Relaxed structures: Pm-3m ThRh3(110) on Fm-3m PtIn2(111)

4 cells of ThRh3(110) on 5 of PtIn2(111), with [001] along [1-21]; the film is strained by −2.5% and −4.5% in the plane and +3.9% along its normal. The learned potential PET-MAD placed the film on the substrate, for up to three pairs of terminations. DFT then relaxed up to 6 Å on each side of the interface, with the rest of the substrate held and the rest of the film rigid, and the same atoms of each slab alone.

The interface (40 In, 20 Pt, 48 Rh and 16 Th atoms), relaxed in r2SCAN+rVV10:
124
Lattice="0 7.8221 0 -11.2903 -3.9111 0 0 0 38.4" pbc="T T F"
In -11.285 -1.303 6.758
In -6.769 -1.303 6.758
In -9.027 2.608 6.758
In -4.511 2.608 6.758
In -2.253 6.519 6.758
Pt -9.027 0 7.593
Pt -4.511 0 7.593
Pt -11.285 3.911 7.593
Pt -6.769 3.911 7.593
Pt -2.253 3.911 7.593
In -9.027 -2.606 8.519
In -11.285 1.305 8.519
In -6.769 1.305 8.519
In -2.253 1.305 8.519
In -4.511 5.216 8.519
In -11.287 -3.909 10.359
In -9.029 0.002 10.359
In -4.513 0.002 10.359
In -6.771 3.913 10.359
In -2.255 3.913 10.359
Pt -9.032 -2.607 11.275
Pt -6.774 1.304 11.275
Pt -2.258 1.304 11.275
Pt -4.516 5.215 11.275
Pt 0 5.215 11.275
In -6.774 -1.304 12.197
In -9.032 2.607 12.197
In -4.516 2.607 12.197
In 0 2.607 12.197
In -2.258 6.519 12.197
In -9.032 -2.607 14.041
In -6.774 1.304 14.041
In -2.258 1.304 14.041
In -4.516 5.215 14.041
In 0 5.215 14.041
Pt -9.019 2.602 14.907
Pt -2.249 6.502 14.94
Pt -6.76 -1.308 14.956
Pt -4.504 2.6 14.97
Pt 0 2.61 14.973
In -9.025 -0.032 15.901
In -4.491 -0.009 15.914
In -11.282 3.909 15.898
In -6.737 3.912 15.914
In -2.244 3.899 15.941
In -8.981 2.567 17.583
In -6.752 -1.304 17.708
In -4.485 2.615 17.745
In -2.256 6.463 17.695
In -0.018 2.637 17.77
Pt -4.462 -0.034 18.646
Pt -11.243 3.861 18.629
Pt -8.978 0.026 18.65
Pt -6.819 3.909 18.658
Pt -2.269 3.925 18.727
In -9.165 -2.557 19.631
In -0.005 5.256 19.691
In -2.099 0.973 19.792
In -6.548 1.347 19.82
In -4.631 5.222 19.783
Rh -8.968 2.657 20.218
Rh -6.944 -1.219 20.465
Rh -4.081 2.656 20.503
Rh -9.716 -0.338 21.215
Rh -1.262 3.437 21.16
Rh -4.441 -0.195 21.319
Rh -6.537 3.699 21.35
Rh -11.234 3.697 21.445
Th -2.561 5.582 22.442
Rh -11.097 1.468 22.636
Rh -5.38 5.596 22.643
Th -8.261 1.58 22.677
Rh -5.459 1.722 22.705
Th -8.254 -2.314 22.75
Rh -11.091 -2.068 22.753
Th -2.644 1.681 22.84
Rh -3.993 -0.343 24.133
Rh -1.17 -0.329 24.086
Rh -9.695 3.603 24.131
Rh -6.789 -0.279 24.184
Rh -6.831 3.602 24.196
Rh -4.03 3.702 24.179
Rh -1.23 3.661 24.233
Rh -9.628 -0.313 24.258
Th -11.069 -2.266 25.709
Rh -8.24 -2.264 25.717
Rh -2.593 1.642 25.73
Th -11.062 1.671 25.716
Rh -8.233 1.673 25.688
Th -5.403 1.663 25.712
Th -5.421 5.578 25.726
Rh -2.594 5.605 25.653
Rh -9.649 -0.292 27.204
Rh -6.828 -0.293 27.203
Rh -4.003 -0.292 27.204
Rh -1.183 -0.293 27.203
Rh -9.649 3.619 27.204
Rh -6.828 3.618 27.203
Rh -4.003 3.619 27.204
Rh -1.183 3.618 27.203
Rh -11.06 -2.252 28.739
Th -8.236 -2.249 28.708
Rh -11.06 1.659 28.739
Th -8.236 1.662 28.708
Rh -5.415 1.659 28.739
Th -2.591 1.662 28.708
Rh -5.415 5.57 28.739
Th -2.591 5.573 28.708
Rh -9.673 -0.295 30.254
Rh -6.801 -0.293 30.254
Rh -4.028 -0.295 30.254
Rh -1.156 -0.293 30.254
Rh -9.673 3.616 30.254
Rh -6.801 3.619 30.254
Rh -4.028 3.616 30.254
Rh -1.156 3.619 30.254
Rh -8.24 -2.251 31.606
Rh -8.24 1.66 31.606
Rh -2.595 1.66 31.606
Rh -2.595 5.571 31.606
Th -11.062 -2.249 31.681
Th -11.062 1.662 31.681
Th -5.417 1.662 31.681
Th -5.417 5.573 31.681

The strained slab of Pm-3m ThRh3(110) alone (48 Rh and 16 Th atoms), relaxed in r2SCAN+rVV10:
64
Lattice="0 7.8221 0 -11.2903 -3.9111 0 0 0 24" pbc="T T F"
Rh -9.657 -0.269 6.869
Rh -6.664 -0.262 6.871
Rh -4.012 -0.269 6.869
Rh -1.019 -0.262 6.871
Rh -9.657 3.642 6.869
Rh -6.664 3.649 6.871
Rh -4.012 3.642 6.869
Rh -1.019 3.649 6.871
Th -8.163 -2.221 7.98
Th -8.163 1.69 7.98
Th -2.518 1.69 7.98
Th -2.518 5.601 7.98
Rh -10.985 -2.221 8.223
Rh -10.985 1.69 8.223
Rh -5.34 1.69 8.223
Rh -5.34 5.601 8.223
Rh -9.543 -0.266 9.634
Rh -6.781 -0.264 9.634
Rh -3.898 -0.266 9.634
Rh -1.135 -0.265 9.634
Rh -9.543 3.645 9.634
Rh -6.781 3.647 9.634
Rh -3.898 3.645 9.634
Rh -1.135 3.647 9.634
Th -10.985 -2.221 11.134
Rh -8.162 -2.221 11.103
Th -10.985 1.691 11.134
Rh -8.162 1.69 11.103
Th -5.339 1.69 11.134
Rh -2.517 1.69 11.103
Th -5.339 5.601 11.134
Rh -2.517 5.601 11.103
Rh -9.572 -0.264 12.611
Rh -6.752 -0.265 12.609
Rh -3.927 -0.264 12.611
Rh -1.107 -0.265 12.609
Rh -9.572 3.647 12.611
Rh -6.752 3.646 12.609
Rh -3.927 3.647 12.611
Rh -1.107 3.646 12.609
Rh -10.984 -2.224 14.146
Th -8.16 -2.221 14.115
Rh -10.984 1.687 14.146
Th -8.16 1.69 14.115
Rh -5.339 1.687 14.146
Th -2.515 1.69 14.115
Rh -5.339 5.598 14.146
Th -2.515 5.601 14.115
Rh -9.597 -0.267 15.66
Rh -6.725 -0.265 15.661
Rh -3.952 -0.267 15.66
Rh -1.08 -0.265 15.661
Rh -9.597 3.644 15.66
Rh -6.725 3.646 15.661
Rh -3.952 3.644 15.66
Rh -1.08 3.646 15.661
Rh -8.164 -2.223 17.012
Rh -8.164 1.688 17.012
Rh -2.518 1.688 17.012
Rh -2.518 5.599 17.012
Th -10.986 -2.221 17.088
Th -10.986 1.69 17.088
Th -5.341 1.69 17.088
Th -5.341 5.601 17.088

The interface (40 In, 20 Pt, 48 Rh and 16 Th atoms), relaxed in r2SCAN+rVV10:
124
Lattice="0 7.8221 0 -11.2903 -3.9111 0 0 0 40.32" pbc="T T F"
In -11.285 -1.303 7.443
In -6.769 -1.303 7.443
In -9.027 2.608 7.443
In -4.511 2.608 7.443
In -2.253 6.519 7.443
Pt -9.027 0 8.278
Pt -4.511 0 8.278
Pt -11.285 3.911 8.278
Pt -6.769 3.911 8.278
Pt -2.253 3.911 8.278
In -9.027 -2.606 9.204
In -11.285 1.305 9.204
In -6.769 1.305 9.204
In -2.253 1.305 9.204
In -4.511 5.216 9.204
In -11.287 -3.909 11.045
In -9.029 0.002 11.045
In -4.513 0.002 11.045
In -6.771 3.913 11.045
In -2.255 3.913 11.045
Pt -9.032 -2.607 11.961
Pt -6.774 1.304 11.961
Pt -2.258 1.304 11.961
Pt -4.516 5.215 11.961
Pt 0 5.215 11.961
In -6.774 -1.304 12.883
In -9.032 2.607 12.883
In -4.516 2.607 12.883
In 0 2.607 12.883
In -2.258 6.519 12.883
In -9.032 -2.607 14.726
In -6.774 1.304 14.726
In -2.258 1.304 14.726
In -4.516 5.215 14.726
In 0 5.215 14.726
Pt -11.289 -1.296 15.65
Pt -6.77 -1.314 15.616
Pt -9.015 2.592 15.646
Pt -2.252 6.5 15.6
Pt -4.494 2.618 15.659
In -11.254 -3.896 16.534
In -9.042 0.009 16.601
In -4.525 0.025 16.562
In -6.738 3.893 16.589
In -2.241 3.887 16.657
In -2.313 6.59 18.235
In -6.838 -1.288 18.288
In -8.989 2.717 18.4
In 0 2.671 18.411
In -4.485 2.641 18.452
Pt -0.046 0.109 19.288
Pt -8.995 0.029 19.387
Pt -4.65 0.051 19.355
Pt -6.773 3.954 19.37
Pt -2.193 3.925 19.511
In -11.149 1.421 20.027
In -4.477 5.277 20.112
In -9.169 -2.575 20.269
In -2.357 1.307 20.284
In -6.819 1.403 20.28
Rh -2.042 6.527 20.807
Rh -6.836 -1.453 20.96
Rh -9.053 1.99 21.685
Rh -2.659 2.683 22.456
Rh -3.175 5.065 22.458
Th -11.286 3.793 22.699
Rh -8.471 4.454 22.674
Rh -8.573 -0.419 22.775
Th -5.53 -0.13 22.839
Th -5.749 3.834 22.803
Th -0.124 3.779 22.859
Rh -2.799 0.025 22.954
Rh -7.189 1.9 24.001
Rh -9.963 1.833 24.216
Rh -4.338 1.857 24.375
Rh -1.447 5.828 24.355
Rh -9.954 -2.042 24.459
Rh -7.088 -1.991 24.488
Rh -1.39 1.793 24.508
Rh -4.363 5.805 24.554
Rh -11.287 3.762 25.836
Th -8.503 3.788 25.84
Rh -5.726 3.752 25.836
Th -2.873 3.823 25.845
Th -8.524 -0.033 25.863
Rh -5.738 0.012 25.863
Rh -0.066 3.863 25.854
Th -2.874 -0.089 25.962
Rh -9.955 -2.036 27.391
Rh -7.13 -2.039 27.389
Rh -9.955 1.875 27.391
Rh -7.13 1.873 27.389
Rh -4.31 1.875 27.391
Rh -1.485 1.873 27.389
Rh -4.31 5.786 27.391
Rh -1.485 5.784 27.389
Rh -8.54 -0.086 28.91
Th -5.722 -0.082 28.871
Rh -2.895 -0.086 28.91
Rh -8.54 3.825 28.91
Th -5.722 3.829 28.871
Rh -2.895 3.825 28.91
Th -0.076 3.829 28.871
Th -0.076 7.74 28.871
Rh -9.911 -2.038 30.308
Rh -9.911 1.873 30.308
Rh -4.266 1.874 30.308
Rh -4.266 5.785 30.308
Rh -7.185 -2.039 30.381
Rh -7.185 1.872 30.381
Rh -1.539 1.872 30.381
Rh -1.539 5.783 30.381
Rh -5.708 -0.087 31.744
Rh -5.708 3.824 31.744
Rh -0.063 3.824 31.744
Rh -0.063 7.735 31.744
Th -8.36 -0.082 32.101
Th -2.715 -0.082 32.101
Th -8.36 3.829 32.101
Th -2.715 3.829 32.101
Rh -10.082 -2.045 32.958
Rh -10.082 1.866 32.958
Rh -4.437 1.866 32.958
Rh -4.437 5.777 32.958

The strained slab of Pm-3m ThRh3(110) alone (48 Rh and 16 Th atoms), relaxed in r2SCAN+rVV10:
64
Lattice="0 7.8221 0 -11.2903 -3.9111 0 0 0 25.6" pbc="T T F"
Rh -1.113 6.147 7.048
Rh -7.351 -1.886 7.41
Rh -9.548 1.932 7.424
Rh -2.632 2.584 8.031
Rh -3.202 5.025 8.117
Th -5.611 -0.104 8.302
Th -11.237 -3.794 8.369
Th -5.602 3.895 8.408
Th -0.146 3.961 8.415
Rh -2.863 -0.057 8.571
Rh -8.444 3.926 8.638
Rh -8.549 -0.023 8.684
Rh -7.012 1.927 9.812
Rh -4.289 1.843 9.931
Rh -9.94 -1.958 9.96
Rh -7.053 -1.945 10.049
Rh -9.963 1.946 10.027
Rh -1.456 5.933 10.002
Rh -1.372 1.872 10.113
Rh -4.367 5.926 10.16
Rh -5.671 3.836 11.438
Th -2.863 3.894 11.441
Rh -5.717 0.057 11.463
Rh -11.284 3.871 11.494
Th -8.474 3.885 11.529
Rh -0.045 3.914 11.463
Th -8.504 0.01 11.556
Th -2.857 -0.006 11.61
Rh -9.937 -1.962 13.027
Rh -7.112 -1.965 13.025
Rh -9.937 1.949 13.027
Rh -7.112 1.946 13.025
Rh -4.292 1.949 13.027
Rh -1.467 1.946 13.025
Rh -4.292 5.86 13.027
Rh -1.467 5.857 13.025
Rh -8.522 -0.012 14.546
Th -5.704 -0.008 14.507
Rh -2.877 -0.013 14.546
Th -0.059 -0.009 14.507
Rh -8.522 3.899 14.546
Th -5.704 3.903 14.507
Rh -2.877 3.899 14.546
Th -0.059 3.903 14.507
Rh -9.893 -1.964 15.944
Rh -9.893 1.947 15.944
Rh -4.248 1.947 15.944
Rh -4.248 5.858 15.944
Rh -7.167 -1.966 16.017
Rh -7.167 1.946 16.017
Rh -1.522 1.946 16.017
Rh -1.522 5.857 16.017
Rh -5.69 -0.014 17.38
Rh -0.045 -0.014 17.38
Rh -5.69 3.897 17.38
Rh -0.045 3.897 17.38
Th -8.342 -0.008 17.737
Th -2.697 -0.008 17.737
Th -8.342 3.903 17.737
Th -2.697 3.903 17.737
Rh -10.064 -1.971 18.594
Rh -10.064 1.94 18.594
Rh -4.419 1.94 18.594
Rh -4.419 5.851 18.594

The interface (40 In, 20 Pt, 48 Rh and 16 Th atoms), relaxed in r2SCAN+rVV10:
124
Lattice="0 7.8221 0 -11.2903 -3.9111 0 0 0 38.4" pbc="T T F"
In -11.285 -1.303 6.729
In -6.769 -1.303 6.729
In -9.027 2.608 6.729
In -4.511 2.608 6.729
In -2.253 6.519 6.729
Pt -9.027 0 7.565
Pt -4.511 0 7.565
Pt -11.285 3.911 7.565
Pt -6.769 3.911 7.565
Pt -2.253 3.911 7.565
In -9.027 -2.606 8.491
In -11.285 1.305 8.491
In -6.769 1.305 8.491
In -2.253 1.305 8.491
In -4.511 5.216 8.491
In -11.287 -3.909 10.331
In -9.029 0.002 10.331
In -4.513 0.002 10.331
In -6.771 3.913 10.331
In -2.255 3.913 10.331
Pt -9.032 -2.607 11.247
Pt -6.774 1.304 11.247
Pt -2.258 1.304 11.247
Pt -4.516 5.215 11.247
Pt 0 5.215 11.247
In -6.774 -1.304 12.169
In -9.032 2.607 12.169
In -4.516 2.607 12.169
In 0 2.607 12.169
In -2.258 6.519 12.169
In -9.032 -2.607 14.013
In -6.774 1.304 14.013
In -2.258 1.304 14.013
In -4.516 5.215 14.013
In 0 5.215 14.013
Pt -11.287 -1.301 14.899
Pt -6.783 -1.31 14.93
Pt -9.008 2.608 14.944
Pt -4.497 2.602 14.931
Pt -2.268 6.518 14.938
In -11.28 3.885 15.743
In -9.024 0.012 15.911
In -4.553 -0.012 15.86
In -6.718 3.902 15.866
In -2.24 3.92 15.912
In -11.287 -1.532 17.616
In -6.802 -1.391 17.688
In -4.508 2.509 17.687
In -8.983 2.866 17.702
In -2.332 6.764 17.678
Pt -9.129 -0.28 18.636
Pt -2.177 3.597 18.633
Pt -0.023 7.798 18.637
Pt -4.606 -0.008 18.72
Pt -6.691 3.907 18.713
In -0.017 5.158 18.709
In -7.034 1.251 19.285
In -4.253 5.151 19.281
In -8.659 -2.619 20.172
In -2.609 1.277 20.164
Rh -8.358 2.732 21.233
Rh -2.925 6.622 21.219
Rh -8.409 -0.148 21.313
Rh -2.861 3.746 21.323
Th -11.283 -0.622 21.397
Th -11.279 3.21 21.488
Th -5.685 -0.708 21.567
Th -5.593 3.204 21.568
Rh -9.862 -2.576 22.718
Rh -1.413 1.33 22.72
Rh -4.174 1.27 22.837
Rh -7.101 5.178 22.845
Rh -9.891 1.319 23.043
Rh -1.382 5.232 23.041
Rh -7.01 1.29 23.133
Rh -4.264 5.201 23.131
Rh -11.282 -0.734 24.415
Th -2.799 -0.62 24.448
Rh -11.284 3.365 24.402
Th -8.478 -0.694 24.471
Rh -5.639 -0.658 24.508
Rh -5.627 3.249 24.509
Th -2.791 3.217 24.48
Th -8.476 3.291 24.457
Rh -9.88 1.298 25.948
Rh -9.877 -2.61 25.984
Rh -7.06 1.302 25.978
Rh -4.231 1.296 25.981
Rh -1.393 1.295 25.985
Rh -7.037 5.209 25.975
Rh -4.213 5.213 25.977
Rh -1.392 5.213 25.952
Th -11.279 -0.655 27.473
Rh -8.459 -0.656 27.477
Th -5.634 -0.655 27.473
Rh -2.814 -0.656 27.477
Th -11.279 3.256 27.473
Rh -8.459 3.255 27.477
Th -5.634 3.256 27.473
Rh -2.814 3.255 27.477
Rh -9.84 -2.608 28.937
Rh -9.84 1.303 28.937
Rh -7.078 1.303 28.934
Rh -4.194 1.303 28.937
Rh -1.433 1.303 28.934
Rh -7.078 5.214 28.934
Rh -4.194 5.214 28.937
Rh -1.433 5.214 28.934
Rh -11.282 -0.657 30.339
Rh -5.637 -0.657 30.339
Rh -11.282 3.254 30.339
Rh -5.637 3.254 30.339
Th -8.458 -0.657 30.638
Th -2.813 -0.657 30.638
Th -8.458 3.254 30.638
Th -2.813 3.254 30.638
Rh -9.979 -2.613 31.697
Rh -9.979 1.298 31.697
Rh -6.929 1.296 31.693
Rh -4.333 1.298 31.697
Rh -1.283 1.296 31.693
Rh -6.929 5.207 31.693
Rh -4.333 5.209 31.697
Rh -1.283 5.207 31.693

The strained slab of Pm-3m ThRh3(110) alone (48 Rh and 16 Th atoms), relaxed in r2SCAN+rVV10:
64
Lattice="0 7.8221 0 -11.2903 -3.9111 0 0 0 24" pbc="T T F"
Th -11.286 -0.654 6.901
Th -5.641 -0.654 6.901
Th -11.286 3.257 6.901
Th -5.641 3.257 6.901
Rh -8.464 -0.654 6.992
Rh -2.819 -0.654 6.992
Rh -8.464 3.257 6.992
Rh -2.819 3.257 6.992
Rh -9.889 -2.613 8.295
Rh -9.889 1.298 8.295
Rh -7.039 1.304 8.295
Rh -4.244 1.298 8.295
Rh -1.394 1.304 8.295
Rh -7.039 5.215 8.295
Rh -4.244 5.21 8.295
Rh -1.394 5.215 8.295
Rh -11.287 -0.654 9.812
Rh -5.641 -0.654 9.812
Rh -11.287 3.257 9.812
Rh -5.641 3.257 9.812
Th -8.464 -0.654 9.887
Th -2.819 -0.654 9.887
Th -8.464 3.257 9.887
Th -2.819 3.257 9.887
Rh -9.889 -2.612 11.366
Rh -9.889 1.299 11.366
Rh -7.038 1.303 11.366
Rh -4.244 1.3 11.366
Rh -1.393 1.303 11.366
Rh -7.038 5.214 11.366
Rh -4.244 5.211 11.366
Rh -1.393 5.214 11.366
Th -11.285 -0.654 12.865
Rh -8.465 -0.655 12.869
Th -5.64 -0.654 12.865
Rh -2.82 -0.655 12.869
Th -11.285 3.257 12.865
Rh -8.465 3.256 12.869
Th -5.64 3.257 12.865
Rh -2.82 3.256 12.869
Rh -9.846 -2.607 14.329
Rh -9.846 1.304 14.329
Rh -7.084 1.304 14.326
Rh -4.2 1.304 14.329
Rh -1.439 1.304 14.326
Rh -7.084 5.215 14.326
Rh -4.2 5.215 14.329
Rh -1.439 5.215 14.326
Rh -11.288 -0.656 15.731
Rh -5.643 -0.656 15.731
Rh -11.288 3.256 15.731
Rh -5.643 3.256 15.731
Th -8.464 -0.656 16.029
Th -2.819 -0.656 16.029
Th -8.464 3.255 16.029
Th -2.819 3.255 16.029
Rh -9.985 -2.612 17.089
Rh -9.985 1.299 17.089
Rh -6.935 1.297 17.084
Rh -4.34 1.299 17.089
Rh -1.289 1.297 17.084
Rh -6.935 5.208 17.084
Rh -4.34 5.21 17.089
Rh -1.289 5.208 17.084
